Relaxed structures: Mg2CdI6

In Mg2CdI6, every I atom was replaced by Cl or Br. Each began in the structure of Mg2CdI6, and the atoms and the lattice relaxed within its symmetry.

Mg2CdCl6 (C2/m), relaxed in HSE06+D3 (VASP):
{"group": "C2/m", "cell": {"a": 16.028, "b": 3.702, "c": 7.401, "beta": 102.41}, "sites": [["Cd", "2a", 0, 0, 0], ["Cl", "4i", 0.009, 0.5, 0.254], ["Cl", "4i", 0.1687, 0, 0.1064], ["Cl", "4i", 0.1719, 0, 0.5685], ["Mg", "4i", 0.1693, 0.5, 0.3367]]}

Mg2CdCl6 (C2/m), relaxed in rev-vdW-DF2 (VASP):
{"group": "C2/m", "cell": {"a": 15.793, "b": 3.697, "c": 7.264, "beta": 100.93}, "sites": [["Cd", "2a", 0, 0, 0], ["Cl", "4i", 0.0065, 0.5, 0.2598], ["Cl", "4i", 0.17, 0, 0.574], ["Cl", "4i", 0.1706, 0, 0.1012], ["Mg", "4i", 0.1689, 0.5, 0.3367]]}

Mg2CdCl6 (C2/m), relaxed in r2SCAN+D3(BJ) (VASP):
{"group": "C2/m", "cell": {"a": 15.745, "b": 3.678, "c": 7.248, "beta": 101.14}, "sites": [["Cd", "2a", 0, 0, 0], ["Cl", "4i", 0.007, 0.5, 0.2591], ["Cl", "4i", 0.1703, 0, 0.1022], ["Cl", "4i", 0.1703, 0, 0.5732], ["Mg", "4i", 0.169, 0.5, 0.3369]]}

Mg2CdBr6 (C2/m), relaxed in rev-vdW-DF2 (VASP):
{"group": "C2/m", "cell": {"a": 16.849, "b": 3.891, "c": 7.756, "beta": 102.49}, "sites": [["Br", "4i", 0.0044, 0.5, 0.2582], ["Br", "4i", 0.169, 0, 0.5765], ["Br", "4i", 0.1699, 0, 0.0961], ["Cd", "2a", 0, 0, 0], ["Mg", "4i", 0.1681, 0.5, 0.3356]]}

Mg2CdBr6 (C2/m), relaxed in r2SCAN+D3(BJ) (VASP):
{"group": "C2/m", "cell": {"a": 16.814, "b": 3.873, "c": 7.748, "beta": 102.76}, "sites": [["Br", "4i", 0.0048, 0.5, 0.2569], ["Br", "4i", 0.1694, 0, 0.0976], ["Br", "4i", 0.1695, 0, 0.5753], ["Cd", "2a", 0, 0, 0], ["Mg", "4i", 0.1681, 0.5, 0.3358]]}
